Relaxed crystal structures

CaMgH4 (Cmc21), relaxed in r2SCAN:
{"group": "Cmc2_1", "cell": {"a": 3.74, "b": 13.483, "c": 5.325}, "sites": [["Ca", "4a", 0, 0.1646, 0], ["Mg", "4a", 0, 0.4163, 0.0573], ["H", "4a", 0, 0.0875, 0.601], ["H", "4a", 0, 0.2963, 0.2633], ["H", "4a", 0, 0.331, 0.7713], ["H", "4a", 0, 0.4551, 0.4182]]}

MgV2H6 (R-3m), relaxed in r2SCAN:
{"group": "R-3m", "cell": {"a": 3.073, "c": 21.78}, "sites": [["Mg", "3a", 0, 0, 0], ["V", "6c", 0, 0, 0.2181], ["H", "6c", 0, 0, 0.299], ["H", "6c", 0, 0, 0.1369], ["H", "6c", 0, 0, 0.4239]]}

MgHfH6 (R3), relaxed in r2SCAN:
{"group": "R3", "cell": {"a": 5.348, "c": 6.598}, "sites": [["Hf", "3a", 0, 0, 0], ["Mg", "3a", 0, 0, 0.4858], ["H", "9b", 1.0064, 0.7586, 0.2236], ["H", "9b", 0.0265, 0.2675, 0.7294]]}

Mg3Fe2H14 (P-3), relaxed in r2SCAN:
{"group": "P-3", "cell": {"a": 4.56, "c": 7.382}, "sites": [["Mg", "1a", 0, 0, 0], ["Mg", "2d", "1/3", "2/3", 0.6316], ["Fe", "2d", "1/3", "2/3", 0.2488], ["H", "2d", "1/3", "2/3", 0.0519], ["H", "6g", 0.3757, 0.3837, 0.1649], ["H", "6g", 0.1186, 0.3714, 0.3778]]}

Mg3Co2H12 (P-3), no spin, relaxed in r2SCAN:
{"group": "P-3", "cell": {"a": 4.407, "c": 7.383}, "sites": [["Mg", "1a", 0, 0, 0], ["Mg", "2d", "1/3", "2/3", 0.6429], ["Co", "2d", "1/3", "2/3", 0.2592], ["H", "6g", 0.4079, 0.4318, 0.139], ["H", "6g", 0.1302, 0.3517, 0.3766]]}

Mg2CoH7 (Fm-3m), no spin, relaxed in r2SCAN:
{"group": "Fm-3m", "cell": {"a": 6.399}, "sites": [["Co", "4a", 0, 0, 0], ["Mg", "8c", 0.25, 0.25, 0.25], ["H", "24e", 0.2409, 0, 0], ["H", "4b", 0.5, 0.5, 0.5]]}
